Relaxed structures: I41/amd YSi2(101) on I-42m Cu2ZnGeS4(110)

4 cells of YSi2(101) on 3 of Cu2ZnGeS4(110), with [11-1] along [1-10]; the film is strained by +3.8% and −4.8% in the plane and +1.3% along its normal. The learned potential PET-MAD placed the film on the substrate, for up to three pairs of terminations. DFT then relaxed up to 6 Å on each side of the interface, with the rest of the substrate held and the rest of the film rigid, and the same atoms of each slab alone.

The interface (36 Cu, 18 Ge, 72 S, 64 Si, 32 Y and 18 Zn atoms), relaxed in r2SCAN+rVV10:
240
Lattice="4.2816 6.0871 0 -15.1217 6.0871 0 0 0 51.2" pbc="T T F"
S -7.702 5.562 6.717
S -1.234 5.562 6.717
S -9.888 11.649 6.717
Cu -7.243 3.652 7.449
Cu -0.775 3.652 7.449
Cu -9.429 9.739 7.449
S -10.832 5.486 8.553
S -4.364 5.486 8.553
S 2.104 5.486 8.553
Ge -8.645 6.004 8.607
Ge -2.177 6.004 8.607
Ge -10.831 12.091 8.607
S -0.021 2.22 8.806
S -8.675 8.307 8.806
S -2.207 8.307 8.806
Zn -4.537 3.352 9.211
Zn 1.931 3.352 9.211
Zn -6.723 9.439 9.211
S -7.574 5.361 10.531
S -1.106 5.361 10.531
Cu -11.838 5.988 10.521
Cu -5.37 5.988 10.521
Cu 1.097 5.988 10.521
S -9.76 11.448 10.531
Cu -7.572 3.1 10.633
Cu -1.104 3.1 10.633
Cu -9.758 9.187 10.633
S -3.213 2.241 10.698
S -11.867 8.328 10.698
S -5.399 8.328 10.698
Zn 0 0 12.473
S 0.002 2.342 12.473
Ge -4.327 3.043 12.473
Ge 2.141 3.044 12.473
S -10.857 5.294 12.473
S -4.389 5.294 12.473
S 2.078 5.294 12.473
Zn -8.654 6.087 12.473
Zn -2.186 6.087 12.473
S -8.652 8.429 12.473
S -2.184 8.429 12.473
Ge -6.513 9.131 12.473
S -3.226 2.269 14.278
Cu -7.561 3.044 14.334
Cu -1.093 3.043 14.334
Cu -11.888 6.087 14.334
Cu -5.42 6.087 14.334
Cu 1.048 6.087 14.334
S -11.88 8.357 14.278
S -5.413 8.357 14.278
Cu -9.747 9.131 14.334
S -7.553 5.313 14.39
S -1.086 5.313 14.39
S -9.74 11.4 14.39
Ge 0 0 16.194
S -0.062 2.25 16.194
Zn -4.327 3.043 16.194
Zn 2.141 3.044 16.194
S -10.793 5.385 16.194
S -4.325 5.385 16.194
S 2.143 5.385 16.194
Ge -8.654 6.087 16.194
Ge -2.186 6.087 16.194
S -8.716 8.337 16.194
S -2.249 8.337 16.194
Zn -6.513 9.131 16.194
S -7.553 5.313 17.999
S -1.086 5.313 17.999
S -9.74 11.4 17.999
S -3.226 2.269 18.111
Cu -7.561 3.044 18.055
Cu -1.093 3.043 18.055
Cu -11.888 6.087 18.055
Cu -5.42 6.087 18.055
Cu 1.048 6.087 18.055
S -11.88 8.357 18.111
S -5.413 8.357 18.111
Cu -9.747 9.131 18.055
Zn 0 0 19.915
S 0.002 2.342 19.915
Ge -4.327 3.043 19.915
Ge 2.141 3.044 19.915
S -10.857 5.294 19.915
S -4.389 5.294 19.915
S 2.078 5.294 19.915
Zn -8.654 6.087 19.915
Zn -2.186 6.087 19.915
S -8.652 8.429 19.915
S -2.184 8.429 19.915
Ge -6.513 9.131 19.915
S -3.226 2.269 21.72
S -11.88 8.357 21.72
S -5.413 8.357 21.72
Cu -7.561 3.044 21.776
Cu -1.093 3.043 21.776
S -7.553 5.313 21.832
S -1.086 5.313 21.832
Cu -11.888 6.087 21.776
Cu -5.42 6.087 21.776
Cu 1.048 6.087 21.776
Cu -9.747 9.131 21.776
S -9.74 11.4 21.832
S -0.031 2.24 23.617
Zn -4.36 3.05 23.598
S 2.159 5.349 23.628
S -4.347 5.388 23.617
Ge -2.212 6.088 23.609
S -8.705 8.335 23.61
Zn -6.505 9.153 23.626
Ge -10.83 12.168 23.642
S -10.835 5.404 23.7
Ge -8.672 6.076 23.651
S -2.273 8.346 23.669
Zn -12.948 9.097 23.679
S -3.202 2.187 25.379
S -1.132 5.239 25.377
Cu 0.989 6.019 25.445
Cu -5.435 6.151 25.443
Cu -9.855 9.154 25.382
Cu -1.078 2.956 25.481
S -7.555 5.361 25.478
S -5.302 8.415 25.506
S -9.787 11.427 25.509
S -11.94 8.343 25.626
Cu -7.429 3.095 25.66
Cu -11.847 6.077 25.664
S -8.465 8.463 27.084
Zn -2.364 6.004 27.171
Zn 3.861 5.999 27.218
S -4.508 5.213 27.273
Ge -6.36 9.253 27.296
S -0.119 2.23 27.402
Ge -3.919 2.967 27.392
S 1.7 5.119 27.397
S -1.906 8.288 27.366
S -10.774 5.377 27.568
Zn -8.431 6.045 27.62
Ge -12.916 8.918 27.669
Cu -7.416 3.777 28.401
Cu -9.699 9.36 28.728
Cu -1.485 3.076 28.94
S -5.032 8.616 29.064
S -1.654 5.303 29.294
Si -11.199 10.838 29.57
Si -3.185 1.788 29.702
Si -5.838 4.914 29.67
S -13.646 6.163 29.666
Si -8.604 7.724 29.932
Y 0.911 5.06 30.181
Y -1.809 7.904 30.332
Y -11.641 7.895 30.418
Y -8.919 4.897 30.495
Y -0.541 1.218 31.294
Y -3.286 4.275 31.298
Y -6.053 7.331 31.351
Y -8.772 10.333 31.534
Si -6.342 4.356 31.933
Si -11.717 10.499 31.876
Si 0.712 7.444 31.991
Si -9.132 7.38 32.148
Si 1.606 3.034 32.444
Si -3.801 9.052 32.647
Si -10.942 6.006 32.688
Si -1.035 6.082 32.692
Si -0.578 3.813 32.816
Si -3.273 6.786 32.841
Si -6 9.854 32.939
Si -13.061 6.921 33.062
Si -2.313 2.469 33.624
Si -5.071 5.452 33.587
Si -10.51 11.541 33.596
Si -7.729 8.47 33.658
Y 1.614 5.543 34.245
Y -5.457 2.509 34.292
Y -8.177 5.51 34.308
Y -10.898 8.603 34.316
Y 0.251 1.968 35.183
Y -12.186 4.989 35.242
Y -2.484 5.005 35.214
Y -5.151 8.027 35.206
Si -2.871 2.041 35.865
Si -5.581 5.085 35.865
Si -8.291 8.128 35.865
Si -11.001 11.172 35.865
Si -7.333 3.673 36.514
Si 2.369 3.673 36.514
Si -10.043 6.716 36.514
Si -0.341 6.716 36.514
Si -9.518 4.477 36.842
Si 0.184 4.477 36.842
Si -12.228 7.521 36.842
Si -2.526 7.521 36.842
Si -1.565 3.059 37.488
Si -13.976 6.103 37.488
Si -4.275 6.103 37.488
Si -6.985 9.146 37.488
Y -4.68 3.16 38.134
Y -7.39 6.204 38.134
Y 2.311 6.204 38.134
Y -10.1 9.247 38.134
Y 1.019 2.567 39.085
Y -11.393 5.611 39.085
Y -1.691 5.611 39.085
Y -4.401 8.654 39.085
Si -2.079 2.693 39.735
Si -4.789 5.737 39.735
Si -7.499 8.78 39.735
Si -10.209 11.824 39.735
Si -6.534 4.336 40.388
Si -9.243 7.379 40.388
Si 0.458 7.379 40.388
Si -11.954 10.423 40.388
Si -8.729 5.133 40.68
Si 0.973 5.133 40.68
Si -11.439 8.176 40.68
Si -1.737 8.176 40.68
Si -0.771 3.742 41.369
Si -13.182 6.785 41.369
Si -3.481 6.785 41.369
Si -6.191 9.829 41.369
Y -1.081 0.85 41.958
Y -3.791 3.894 41.958
Y -6.501 6.937 41.958
Y -9.211 9.981 41.958
Y -7.826 3.293 42.96
Y 1.875 3.293 42.96
Y -10.536 6.337 42.96
Y -0.835 6.337 42.96
Si -1.104 3.466 43.664
Si -13.515 6.51 43.664
Si -3.814 6.51 43.664
Si -6.524 9.553 43.664
Si -2.881 2.017 44.173
Si -5.591 5.06 44.173
Si -8.301 8.104 44.173
Si -11.011 11.147 44.173
Si -5.112 2.777 44.546
Si -7.822 5.821 44.546
Si 1.879 5.821 44.546
Si -10.532 8.865 44.546

The strained slab of I41/amd YSi2(101) alone (64 Si and 32 Y atoms), relaxed in r2SCAN+rVV10:
96
Lattice="4.2816 6.0871 0 -15.1217 6.0871 0 0 0 28" pbc="T T F"
Si -3.095 1.809 6.656
Si -5.805 4.853 6.656
Si -8.515 7.896 6.655
Si -11.225 10.94 6.656
Y -8.691 5.047 7.361
Y 1.011 5.047 7.361
Y -11.401 8.091 7.361
Y -1.699 8.091 7.361
Y -0.618 1.229 8.305
Y -3.328 4.273 8.305
Y -6.038 7.316 8.305
Y -8.748 10.36 8.305
Si -6.264 4.427 8.882
Si -8.974 7.471 8.882
Si 0.727 7.471 8.882
Si -11.684 10.514 8.882
Si 1.64 3.026 9.39
Si -10.771 6.07 9.39
Si -1.07 6.07 9.39
Si -3.78 9.113 9.39
Si -0.517 3.847 9.701
Si -12.928 6.89 9.701
Si -3.227 6.89 9.701
Si -5.937 9.934 9.701
Si -2.28 2.486 10.473
Si -4.989 5.53 10.473
Si -7.699 8.573 10.473
Si -10.409 11.617 10.473
Y -5.414 2.517 11.087
Y -8.124 5.561 11.087
Y 1.578 5.561 11.087
Y -10.834 8.604 11.087
Y 0.33 1.997 11.981
Y -12.082 5.04 11.981
Y -2.38 5.04 11.981
Y -5.091 8.084 11.981
Si -2.85 2.05 12.674
Si -5.56 5.093 12.674
Si -8.27 8.137 12.674
Si -10.98 11.181 12.674
Si -7.312 3.682 13.322
Si 2.39 3.682 13.322
Si -10.022 6.725 13.322
Si -0.32 6.725 13.322
Si -9.497 4.486 13.65
Si 0.205 4.486 13.65
Si -12.207 7.529 13.65
Si -2.505 7.529 13.65
Si -1.544 3.068 14.297
Si -13.956 6.111 14.297
Si -4.254 6.111 14.297
Si -6.964 9.155 14.297
Y -4.659 3.169 14.942
Y -7.37 6.213 14.942
Y 2.332 6.213 14.942
Y -10.079 9.256 14.942
Y 1.04 2.576 15.893
Y -11.372 5.62 15.893
Y -1.67 5.62 15.893
Y -4.38 8.663 15.893
Si -2.058 2.702 16.543
Si -4.769 5.746 16.543
Si -7.479 8.789 16.543
Si -10.189 11.833 16.543
Si -6.513 4.345 17.196
Si -9.223 7.388 17.196
Si 0.479 7.388 17.196
Si -11.933 10.432 17.196
Si -8.708 5.142 17.488
Si 0.993 5.142 17.488
Si -11.418 8.185 17.488
Si -1.717 8.185 17.488
Si -0.75 3.751 18.177
Si -13.162 6.794 18.177
Si -3.46 6.794 18.177
Si -6.17 9.838 18.177
Y -1.061 0.859 18.766
Y -3.771 3.903 18.766
Y -6.481 6.946 18.766
Y -9.191 9.99 18.766
Y -7.805 3.302 19.768
Y 1.896 3.302 19.768
Y -10.516 6.346 19.768
Y -0.814 6.346 19.768
Si -1.083 3.475 20.472
Si -13.495 6.519 20.472
Si -3.793 6.519 20.472
Si -6.503 9.562 20.472
Si -2.86 2.025 20.981
Si -5.57 5.069 20.981
Si -8.28 8.112 20.981
Si -10.99 11.156 20.981
Si -5.091 2.786 21.354
Si -7.801 5.83 21.354
Si 1.9 5.83 21.354
Si -10.511 8.873 21.354

The interface (36 Cu, 18 Ge, 72 S, 64 Si, 32 Y and 18 Zn atoms), relaxed in r2SCAN+rVV10:
240
Lattice="4.2816 6.0871 0 -15.1217 6.0871 0 0 0 51.2" pbc="T T F"
S -7.702 5.562 6.674
S -1.234 5.562 6.674
S -9.888 11.649 6.674
Cu -7.243 3.652 7.405
Cu -0.775 3.652 7.405
Cu -9.429 9.739 7.405
S -10.832 5.486 8.51
S -4.364 5.486 8.51
S 2.104 5.486 8.51
Ge -8.645 6.004 8.564
Ge -2.177 6.004 8.564
Ge -10.831 12.091 8.564
S -0.021 2.22 8.763
S -8.675 8.307 8.763
S -2.207 8.307 8.763
Zn -4.537 3.352 9.168
Zn 1.931 3.352 9.168
Zn -6.723 9.439 9.168
S -7.574 5.361 10.488
S -1.106 5.361 10.488
Cu -11.838 5.988 10.478
Cu -5.37 5.988 10.478
Cu 1.097 5.988 10.478
S -9.76 11.448 10.488
Cu -7.572 3.1 10.59
Cu -1.104 3.1 10.59
Cu -9.758 9.187 10.59
S -3.213 2.241 10.655
S -11.867 8.328 10.655
S -5.399 8.328 10.655
Zn 0 0 12.43
S 0.002 2.342 12.43
Ge -4.327 3.043 12.43
Ge 2.141 3.044 12.43
S -10.857 5.294 12.43
S -4.389 5.294 12.43
S 2.078 5.294 12.43
Zn -8.654 6.087 12.43
Zn -2.186 6.087 12.43
S -8.652 8.429 12.43
S -2.184 8.429 12.43
Ge -6.513 9.131 12.43
S -3.226 2.269 14.235
S -11.88 8.357 14.235
S -5.413 8.357 14.235
Cu -7.561 3.044 14.291
Cu -1.093 3.043 14.291
S -7.553 5.313 14.346
S -1.086 5.313 14.346
Cu -11.888 6.087 14.291
Cu -5.42 6.087 14.291
Cu 1.048 6.087 14.291
Cu -9.747 9.131 14.291
S -9.74 11.4 14.346
Ge 0 0 16.151
S -0.062 2.25 16.151
Zn -4.327 3.043 16.151
Zn 2.141 3.044 16.151
S -10.793 5.385 16.151
S -4.325 5.385 16.151
S 2.143 5.385 16.151
Ge -8.654 6.087 16.151
Ge -2.186 6.087 16.151
S -8.716 8.337 16.151
S -2.249 8.337 16.151
Zn -6.513 9.131 16.151
Cu -7.561 3.044 18.012
Cu -1.093 3.043 18.012
S -7.553 5.313 17.956
S -1.086 5.313 17.956
Cu -11.888 6.087 18.012
Cu -5.42 6.087 18.012
Cu 1.048 6.087 18.012
Cu -9.747 9.131 18.012
S -9.74 11.4 17.956
S -3.226 2.269 18.067
S -11.88 8.357 18.067
S -5.413 8.357 18.067
Zn 0 0 19.872
S 0.002 2.342 19.872
Ge -4.327 3.043 19.872
Ge 2.141 3.044 19.872
S -10.857 5.294 19.872
S -4.389 5.294 19.872
S 2.078 5.294 19.872
Zn -8.654 6.087 19.872
Zn -2.186 6.087 19.872
S -8.652 8.429 19.872
S -2.184 8.429 19.872
Ge -6.513 9.131 19.872
S -3.226 2.269 21.677
Cu -7.561 3.044 21.733
Cu -1.093 3.043 21.733
Cu -11.888 6.087 21.733
Cu -5.42 6.087 21.733
Cu 1.048 6.087 21.733
S -11.88 8.357 21.677
S -5.413 8.357 21.677
Cu -9.747 9.131 21.733
S -7.553 5.313 21.788
S -1.086 5.313 21.788
S -9.74 11.4 21.788
Zn 2.107 3.08 23.545
Zn -6.559 9.177 23.514
Ge -0.003 0.009 23.567
S -0.078 2.261 23.648
Zn -4.331 3.071 23.556
S -10.809 5.429 23.62
S -4.315 5.41 23.624
S 2.136 5.413 23.614
Ge -8.646 6.1 23.586
S -2.235 8.339 23.606
S -8.752 8.362 23.645
Ge -2.134 6.066 23.672
S -3.151 2.272 25.384
S -7.579 5.362 25.448
S -11.906 8.446 25.448
S -5.418 8.413 25.357
S -9.738 11.399 25.393
S -1.038 5.308 25.495
Cu -5.406 6.126 25.514
Cu 1.115 6.077 25.547
Cu -11.896 6.182 25.482
Cu -3.247 9.113 25.497
Cu -0.993 3.015 25.645
Cu -9.705 9.064 25.614
Zn -0.296 0.21 26.894
Zn -9.006 6.477 26.876
Ge -4.364 3.004 27.119
Ge -6.423 9.286 27.151
S -4.216 5.278 27.295
S -10.969 5.457 27.433
S -2.171 8.448 27.359
Ge -12.863 9.097 27.39
S 2.021 5.29 27.511
S 0.047 2.341 27.6
S -8.554 8.614 27.594
Zn -1.732 6.039 27.783
S -5.09 8.747 28.775
S -3.394 2.131 28.892
Cu -4.178 6.735 28.939
S -11.453 8.461 28.942
Cu 0.324 5.991 29.127
Cu -11.718 6.123 29.745
Y -1.192 1.536 30.368
Si -1.039 4.582 30.382
Y -9.614 10.271 30.419
Y -3.959 4.292 30.539
Y -6.723 7.479 30.573
Si -13.468 7.212 30.901
Si -6.601 10.337 30.962
Si -3.596 7.2 31.089
Si -8.954 5.535 31.477
Si 0.715 5.698 31.492
Si -6.114 2.542 31.653
Si 2.938 4.846 31.733
Si -6.708 4.799 31.844
Si -9.491 7.803 31.894
Si -11.721 8.631 31.885
Si -3.919 1.831 32.182
Si -2.096 3.253 32.544
Si -14.718 6.141 32.63
Si -4.999 6.173 32.673
Si -7.803 9.252 32.67
Y 0.82 3.061 33.27
Y -11.65 6.097 33.329
Y -1.851 6.073 33.284
Y -4.63 9.143 33.263
Y -7.64 6.654 34.215
Y -4.898 3.622 34.302
Y 2.115 6.668 34.277
Y -10.35 9.685 34.315
Si -1.809 3.508 34.893
Si -14.246 6.562 34.889
Si -4.527 6.574 34.916
Si -7.234 9.599 34.918
Si -9.751 4.902 35.507
Si -0.052 4.9 35.516
Si -2.76 7.94 35.528
Si -12.489 7.93 35.575
Si -7.616 4.075 35.842
Si 2.085 4.076 35.842
Si -10.326 7.119 35.842
Si -0.625 7.119 35.842
Si -3.157 2.45 36.489
Si -5.867 5.493 36.489
Si 3.834 5.493 36.489
Si -8.578 8.537 36.489
Y -0.042 2.349 37.134
Y -12.454 5.392 37.134
Y -2.752 5.392 37.134
Y -5.462 8.436 37.134
Y -5.741 2.942 38.085
Y -8.451 5.985 38.085
Y 1.25 5.985 38.085
Y -11.161 9.029 38.085
Si -2.622 2.844 38.729
Si -5.332 5.887 38.729
Si -8.042 8.931 38.729
Si -10.752 11.974 38.729
Si -10.572 4.256 39.378
Si -0.87 4.256 39.378
Si -13.282 7.299 39.378
Si -3.58 7.299 39.378
Si -8.387 3.451 39.706
Si 1.315 3.451 39.706
Si -11.097 6.495 39.706
Si -1.395 6.495 39.706
Si -3.943 1.804 40.31
Si -6.653 4.847 40.31
Si 3.049 4.847 40.31
Si -9.363 7.891 40.31
Y -0.819 1.712 40.951
Y -3.529 4.755 40.951
Y -6.239 7.799 40.951
Y -8.949 10.842 40.951
Y -9.268 5.299 41.956
Y 0.434 5.299 41.956
Y -11.978 8.343 41.956
Y -2.276 8.343 41.956
Si -3.455 2.16 42.532
Si -6.165 5.203 42.532
Si 3.537 5.203 42.532
Si -8.875 8.247 42.532
Si -1.71 3.583 43.286
Si -14.122 6.627 43.286
Si -4.42 6.627 43.286
Si -7.13 9.67 43.286
Si 0.503 2.798 43.676
Si -11.909 5.842 43.676
Si -2.207 5.842 43.676
Si -4.917 8.885 43.676
Si -7.365 4.158 44.307
Si 2.337 4.158 44.307
Si -10.075 7.201 44.307
Si -0.373 7.201 44.307
Y -1.739 0.937 44.507
Y -4.449 3.98 44.507
Y -7.159 7.024 44.507
Y -9.869 10.067 44.507

The strained slab of I41/amd YSi2(101) alone (64 Si and 32 Y atoms), relaxed in r2SCAN+rVV10:
96
Lattice="4.2816 6.0871 0 -15.1217 6.0871 0 0 0 26.88" pbc="T T F"
Y -1.236 1.354 6.547
Y -3.946 4.397 6.547
Y -6.656 7.441 6.547
Y -9.366 10.484 6.547
Si -1.023 4.216 6.744
Si -13.435 7.259 6.744
Si -3.733 7.26 6.744
Si -6.443 10.303 6.744
Si -6.209 2.541 7.434
Si -8.919 5.585 7.434
Si 0.783 5.585 7.434
Si -11.629 8.628 7.434
Si -3.978 1.775 7.698
Si -6.688 4.819 7.698
Si 3.014 4.818 7.698
Si -9.398 7.862 7.699
Si -2.241 3.158 8.53
Si -14.653 6.202 8.53
Si -4.951 6.202 8.53
Si -7.661 9.245 8.53
Y 0.872 3.071 9.114
Y -11.54 6.115 9.114
Y -1.838 6.115 9.114
Y -4.548 9.158 9.114
Y -4.851 3.624 10.08
Y -7.561 6.667 10.08
Y 2.141 6.667 10.08
Y -10.271 9.711 10.08
Si -1.742 3.534 10.759
Si -14.154 6.578 10.759
Si -4.452 6.578 10.759
Si -7.162 9.621 10.759
Si -9.698 4.923 11.366
Si 0.004 4.923 11.366
Si -12.408 7.967 11.366
Si -2.706 7.967 11.366
Si -7.564 4.097 11.669
Si 2.138 4.097 11.669
Si -10.273 7.141 11.669
Si -0.572 7.141 11.669
Si -3.105 2.472 12.316
Si -5.815 5.515 12.316
Si -8.525 8.559 12.316
Si -11.235 11.602 12.316
Y 0.011 2.37 12.962
Y -12.401 5.414 12.962
Y -2.699 5.414 12.962
Y -5.409 8.457 12.962
Y -5.688 2.963 13.912
Y -8.398 6.007 13.912
Y 1.303 6.007 13.912
Y -11.108 9.051 13.912
Si -2.569 2.866 14.557
Si -5.279 5.909 14.557
Si -7.989 8.953 14.557
Si -10.7 11.996 14.557
Si -10.519 4.277 15.206
Si -0.817 4.277 15.206
Si -13.229 7.321 15.206
Si -3.527 7.321 15.206
Si -8.334 3.473 15.533
Si 1.368 3.473 15.533
Si -11.044 6.517 15.533
Si -1.342 6.517 15.533
Si -3.89 1.825 16.138
Si -6.6 4.869 16.138
Si 3.102 4.869 16.138
Si -9.31 7.912 16.138
Y -0.766 1.734 16.778
Y -3.477 4.777 16.778
Y -6.186 7.821 16.778
Y -8.897 10.864 16.778
Y -9.215 5.321 17.783
Y 0.486 5.321 17.783
Y -11.925 8.364 17.783
Y -2.223 8.364 17.783
Si -3.402 2.182 18.36
Si -6.112 5.225 18.36
Si 3.59 5.225 18.36
Si -8.822 8.269 18.36
Si -1.657 3.605 19.113
Si -14.069 6.649 19.113
Si -4.367 6.649 19.113
Si -7.077 9.692 19.113
Si 0.556 2.82 19.504
Si -11.856 5.864 19.504
Si -2.155 5.864 19.504
Si -4.865 8.907 19.504
Si -7.312 4.179 20.135
Si 2.39 4.18 20.135
Si -10.022 7.223 20.135
Si -0.32 7.223 20.135
Y -1.687 0.958 20.334
Y -4.396 4.002 20.334
Y -7.107 7.045 20.334
Y -9.817 10.089 20.334

The interface (36 Cu, 18 Ge, 72 S, 64 Si, 32 Y and 18 Zn atoms), relaxed in r2SCAN+rVV10:
240
Lattice="4.2816 6.0871 0 -15.1217 6.0871 0 0 0 51.84" pbc="T T F"
S -7.702 5.562 6.619
S -1.234 5.562 6.619
S -9.888 11.649 6.619
Cu -7.243 3.652 7.35
Cu -0.775 3.652 7.35
Cu -9.429 9.739 7.35
S -10.832 5.486 8.455
S -4.364 5.486 8.455
S 2.104 5.486 8.455
Ge -8.645 6.004 8.509
Ge -2.177 6.004 8.509
Ge -10.831 12.091 8.509
S -0.021 2.22 8.708
S -8.675 8.307 8.708
S -2.207 8.307 8.708
Zn -4.537 3.352 9.113
Zn 1.931 3.352 9.113
Zn -6.723 9.439 9.113
S -7.574 5.361 10.433
S -1.106 5.361 10.433
Cu -11.838 5.988 10.423
Cu -5.37 5.988 10.423
Cu 1.097 5.988 10.423
S -9.76 11.448 10.433
Cu -7.572 3.1 10.534
Cu -1.104 3.1 10.534
Cu -9.758 9.187 10.534
S -3.213 2.241 10.6
S -11.867 8.328 10.6
S -5.399 8.328 10.6
Zn 0 0 12.375
S 0.002 2.342 12.375
Ge -4.327 3.043 12.375
Ge 2.141 3.044 12.375
S -10.857 5.294 12.375
S -4.389 5.294 12.375
S 2.078 5.294 12.375
Zn -8.654 6.087 12.375
Zn -2.186 6.087 12.375
S -8.652 8.429 12.375
S -2.184 8.429 12.375
Ge -6.513 9.131 12.375
S -3.226 2.269 14.18
Cu -7.561 3.044 14.236
Cu -1.093 3.043 14.236
Cu -11.888 6.087 14.236
Cu -5.42 6.087 14.236
Cu 1.048 6.087 14.236
S -11.88 8.357 14.18
S -5.413 8.357 14.18
Cu -9.747 9.131 14.236
S -7.553 5.313 14.291
S -1.086 5.313 14.291
S -9.74 11.4 14.291
Ge 0 0 16.096
S -0.062 2.25 16.096
Zn -4.327 3.043 16.096
Zn 2.141 3.044 16.096
S -10.793 5.385 16.096
S -4.325 5.385 16.096
S 2.143 5.385 16.096
Ge -8.654 6.087 16.096
Ge -2.186 6.087 16.096
S -8.716 8.337 16.096
S -2.249 8.337 16.096
Zn -6.513 9.131 16.096
S -7.553 5.313 17.901
S -1.086 5.313 17.901
S -9.74 11.4 17.901
S -3.226 2.269 18.012
Cu -7.561 3.044 17.956
Cu -1.093 3.043 17.956
Cu -11.888 6.087 17.956
Cu -5.42 6.087 17.956
Cu 1.048 6.087 17.956
S -11.88 8.357 18.012
S -5.413 8.357 18.012
Cu -9.747 9.131 17.956
Zn 0 0 19.817
S 0.002 2.342 19.817
Ge -4.327 3.043 19.817
Ge 2.141 3.044 19.817
S -10.857 5.294 19.817
S -4.389 5.294 19.817
S 2.078 5.294 19.817
Zn -8.654 6.087 19.817
Zn -2.186 6.087 19.817
S -8.652 8.429 19.817
S -2.184 8.429 19.817
Ge -6.513 9.131 19.817
S -3.226 2.269 21.622
S -11.88 8.357 21.622
S -5.413 8.357 21.622
Cu -7.561 3.044 21.677
Cu -1.093 3.043 21.677
S -7.553 5.313 21.733
S -1.086 5.313 21.733
Cu -11.888 6.087 21.677
Cu -5.42 6.087 21.677
Cu 1.048 6.087 21.677
Cu -9.747 9.131 21.677
S -9.74 11.4 21.733
Zn -4.367 3.07 23.483
S 2.157 5.372 23.529
Ge -15.098 6.082 23.537
Ge -8.653 6.081 23.535
Ge -2.207 6.091 23.508
Zn -6.53 9.149 23.515
S -0.058 2.252 23.551
S -10.806 5.406 23.594
S -4.353 5.409 23.555
S -8.727 8.335 23.559
S -2.275 8.346 23.568
Zn -12.964 9.111 23.55
S -3.239 2.279 25.339
S -1.144 5.295 25.334
Cu 0.979 6.103 25.336
S -9.684 11.375 25.342
S -7.539 5.319 25.355
S -11.847 8.334 25.427
S -5.399 8.415 25.39
Cu -1.073 2.981 25.461
Cu -5.391 6.141 25.461
Cu -9.678 9.075 25.512
Cu -3.22 9.088 25.526
Cu -11.785 6.059 25.588
Zn -2.52 6.358 26.836
Zn -0.269 0.149 26.853
Zn -8.842 6.355 26.945
Ge -4.329 2.986 27.175
S 1.992 5.176 27.153
Ge -12.996 8.957 27.265
Ge -6.404 9.139 27.291
S -0.046 2.337 27.373
S -4.461 5.28 27.36
S -8.573 8.552 27.42
S -10.803 5.336 27.547
S -2.179 8.492 27.477
S -2.895 2.297 28.78
S -5.043 8.369 28.828
S -11.874 8.346 28.998
Cu -5.707 6.224 29.114
Cu 2.135 6.217 29.1
Cu -10.935 6.411 29.786
Si -6.812 4.765 30.492
Si -9.284 7.84 30.643
Si -4.01 1.895 30.669
Si 3.084 4.864 30.713
Si -9.786 10.151 30.736
Si -7.116 7.064 30.96
Si -4.552 4.169 31.053
Si -1.624 1.016 31.187
Si 0.094 2.537 31.45
Si -12.321 5.414 31.395
Si -2.698 5.526 31.421
Si -5.366 8.6 31.407
Y -12.111 8.36 32.038
Y 0.303 5.379 32.133
Y -9.361 5.325 32.226
Y -2.43 8.386 32.157
Y -2.59 2.955 33.181
Y -5.362 5.976 33.188
Y -8.015 8.988 33.183
Y -10.678 12.06 33.183
Si -12.008 5.82 33.708
Si -2.342 5.843 33.749
Si 0.41 2.799 33.765
Si -5.057 8.852 33.777
Si -7.544 4.144 34.405
Si 2.19 4.173 34.367
Si -10.253 7.199 34.386
Si -0.534 7.212 34.368
Si -5.386 3.354 34.708
Si -8.092 6.388 34.718
Si 1.63 6.402 34.687
Si -10.774 9.445 34.667
Si -0.878 1.675 35.371
Si -3.612 4.727 35.371
Si -6.32 7.762 35.404
Si -8.993 10.802 35.351
Y -10.203 4.632 36.022
Y -0.502 4.632 36.022
Y -12.914 7.675 36.022
Y -3.212 7.675 36.022
Y -3.491 2.181 36.972
Y -6.201 5.225 36.972
Y 3.501 5.225 36.972
Y -8.911 8.268 36.972
Si -0.372 2.083 37.617
Si -3.082 5.127 37.617
Si -5.792 8.17 37.617
Si -8.502 11.214 37.617
Si -8.321 3.495 38.266
Si 1.38 3.495 38.266
Si -11.031 6.539 38.266
Si -1.33 6.539 38.266
Si -6.136 2.691 38.593
Si -8.847 5.734 38.593
Si 0.855 5.734 38.593
Si -11.557 8.778 38.593
Si -1.678 1.065 39.24
Si -4.388 4.109 39.24
Si -7.098 7.152 39.24
Si -9.808 10.196 39.24
Y -1.272 4.008 39.886
Y -13.684 7.051 39.886
Y -3.982 7.051 39.886
Y -6.692 10.095 39.886
Y -6.999 4.559 40.805
Y 2.703 4.559 40.805
Y -9.709 7.602 40.805
Y -0.007 7.602 40.805
Si -1.159 1.436 41.453
Si -3.868 4.48 41.453
Si -6.579 7.523 41.453
Si -9.289 10.567 41.453
Si 0.581 2.812 42.153
Si -11.831 5.855 42.153
Si -2.129 5.855 42.153
Si -4.839 8.899 42.153
Si -9.647 5.042 42.447
Si 0.054 5.042 42.447
Si -12.357 8.086 42.447
Si -2.656 8.086 42.447
Si -5.172 3.408 43.037
Si -7.882 6.452 43.037
Si 1.82 6.452 43.037
Si -10.592 9.495 43.037
Y -2.178 3.256 43.666
Y -14.59 6.299 43.666
Y -4.888 6.299 43.666
Y -7.598 9.343 43.666
Y -7.627 3.99 44.537
Y 2.074 3.99 44.537
Y -10.337 7.033 44.537
Y -0.636 7.033 44.537
Si -4.73 3.787 45.267
Si -7.44 6.83 45.267
Si 2.261 6.83 45.267
Si -10.15 9.874 45.267
